Relaxed surfaces of MgCd3Te4 (Amm2)

Miller indices refer to the conventional cell with roughly a = 4.7 Å, b = 9.3 Å, c = 13.2 Å. A slab's termination, or an adsorbate's site, needn't be the most stable one. Unless it was free, the lattice is the bulk crystal's, which may come from another functional.

A (100) slab (9 Cd, 3 Mg and 12 Te atoms), relaxed in r2SCAN with the first 8 atoms held:
24
Lattice="7.9998 0 0 -2.6645 7.543 0 0 0 25.9379" pbc="T T F"
Cd 4.015 0.003 11.813
Te 6.706 0.915 11.813
Cd 6.67 3.756 11.813
Te 1.345 4.707 11.813
Mg 0 0 14.125
Te 2.647 0.924 14.125
Cd 2.685 3.76 14.125
Te 5.346 4.74 14.125
Te 1.443 4.638 6.969
Te 6.806 0.845 7.052
Cd -0.949 3.501 7.787
Cd 1.718 7.271 7.787
Mg 7.966 0.024 9.437
Cd 2.609 3.813 9.395
Te 2.611 0.961 9.541
Te 5.299 4.761 9.541
Te 6.664 0.945 16.393
Te 1.307 4.734 16.405
Cd 3.95 0.044 16.531
Cd 6.61 3.804 16.531
Cd 3.053 3.499 18.187
Mg -2.296 7.283 18.181
Te 2.754 0.852 18.947
Te 5.449 4.663 18.947

A (010) slab (9 Cd, 3 Mg and 12 Te atoms), relaxed in r2SCAN:
24
Lattice="4.6232 0 0 0 13.0623 0 0 0 28.2603" pbc="T T F"
Te 0 8.004 7.037
Cd 2.312 9.228 7.8
Te 2.312 4.908 9.263
Mg 0 6.428 9.4
Te 2.312 11.53 9.456
Cd 0 12.899 10.154
Cd 2.312 3.624 11.674
Te 0 8.218 11.709
Te 0 1.877 11.946
Cd 2.312 9.833 11.866
Mg 0 0.145 14.13
Te 2.312 5.062 14.13
Cd 0 6.719 14.13
Te 2.312 11.582 14.13
Te 0 1.877 16.315
Cd 2.312 9.833 16.395
Cd 2.312 3.624 16.586
Te 0 8.218 16.551
Cd 0 12.899 18.106
Te 2.312 11.53 18.805
Mg 0 6.428 18.86
Te 2.312 4.908 18.997
Cd 2.312 9.228 20.46
Te 0 8.004 21.224

A (124) slab (15 Cd, 5 Mg and 20 Te atoms), relaxed in r2SCAN with the first 8 atoms held:
40
Lattice="9.2396 0 0 0.0072 13.0712 0 0 0 23.6706" pbc="T T F"
Mg 2.307 3.264 11.827
Cd 6.914 3.272 11.829
Te 0.015 4.879 11.837
Cd 2.296 9.8 11.842
Cd 6.928 9.792 11.84
Te 4.613 11.433 11.836
Te 9.231 11.453 11.81
Te 4.584 4.898 11.861
Te 4.606 5.028 7.007
Te 9.224 5.033 7
Te 4.626 11.546 7.012
Te 9.197 11.588 7.093
Cd 2.293 3.715 7.788
Cd 6.917 3.711 7.782
Cd 2.29 10.279 7.795
Mg 6.914 10.256 7.793
Cd 4.61 6.451 9.439
Cd 9.224 6.458 9.433
Cd 4.608 12.997 9.418
Te 6.915 8.133 9.531
Mg 9.24 13.038 9.452
Te 2.281 1.592 9.587
Te 6.931 1.573 9.555
Te 2.298 8.12 9.55
Te 2.299 1.608 14.084
Te 6.921 1.59 14.12
Te 2.321 8.106 14.118
Te 6.91 8.126 14.14
Mg 4.622 6.499 14.203
Cd 9.232 6.459 14.242
Cd 9.244 12.995 14.243
Cd 4.61 13.003 14.253
Cd 2.306 3.743 15.866
Cd 6.919 3.741 15.876
Mg 6.929 10.245 15.883
Cd 2.31 10.253 15.891
Te 4.612 5.091 16.599
Te 9.218 11.54 16.646
Te 9.232 5.042 16.678
Te 4.641 11.54 16.652

A (001) slab (12 Cd, 4 Mg and 16 Te atoms), relaxed in r2SCAN with the first 12 atoms held:
32
Lattice="9.2391 0 0 0 9.2463 0 0 0 27.4423" pbc="T T F"
Te 2.282 0 12.072
Te 6.957 0 12.072
Te 2.282 4.623 12.072
Te 6.957 4.623 12.072
Cd 2.321 2.312 13.721
Cd 6.919 2.312 13.721
Cd 2.321 6.935 13.721
Cd 6.919 6.935 13.721
Te 0 2.312 15.356
Te 4.62 2.312 15.391
Te 0 6.935 15.356
Te 4.62 6.935 15.391
Te 4.287 2.312 8.74
Cd 6.914 2.312 8.693
Cd 2.326 6.935 8.693
Te 4.952 6.935 8.74
Te 0.297 2.312 8.835
Te 8.942 6.935 8.835
Mg 0 0 10.449
Cd 4.62 0 10.434
Mg 0 4.623 10.449
Cd 4.62 4.623 10.434
Cd 0 0 17.015
Mg 4.62 0 16.986
Cd 0 4.623 17.015
Mg 4.62 4.623 16.986
Te 6.896 0.313 18.659
Te 6.896 4.31 18.659
Te 2.344 4.937 18.659
Te 2.344 8.933 18.659
Cd 2.344 2.312 18.754
Cd 6.895 6.935 18.754
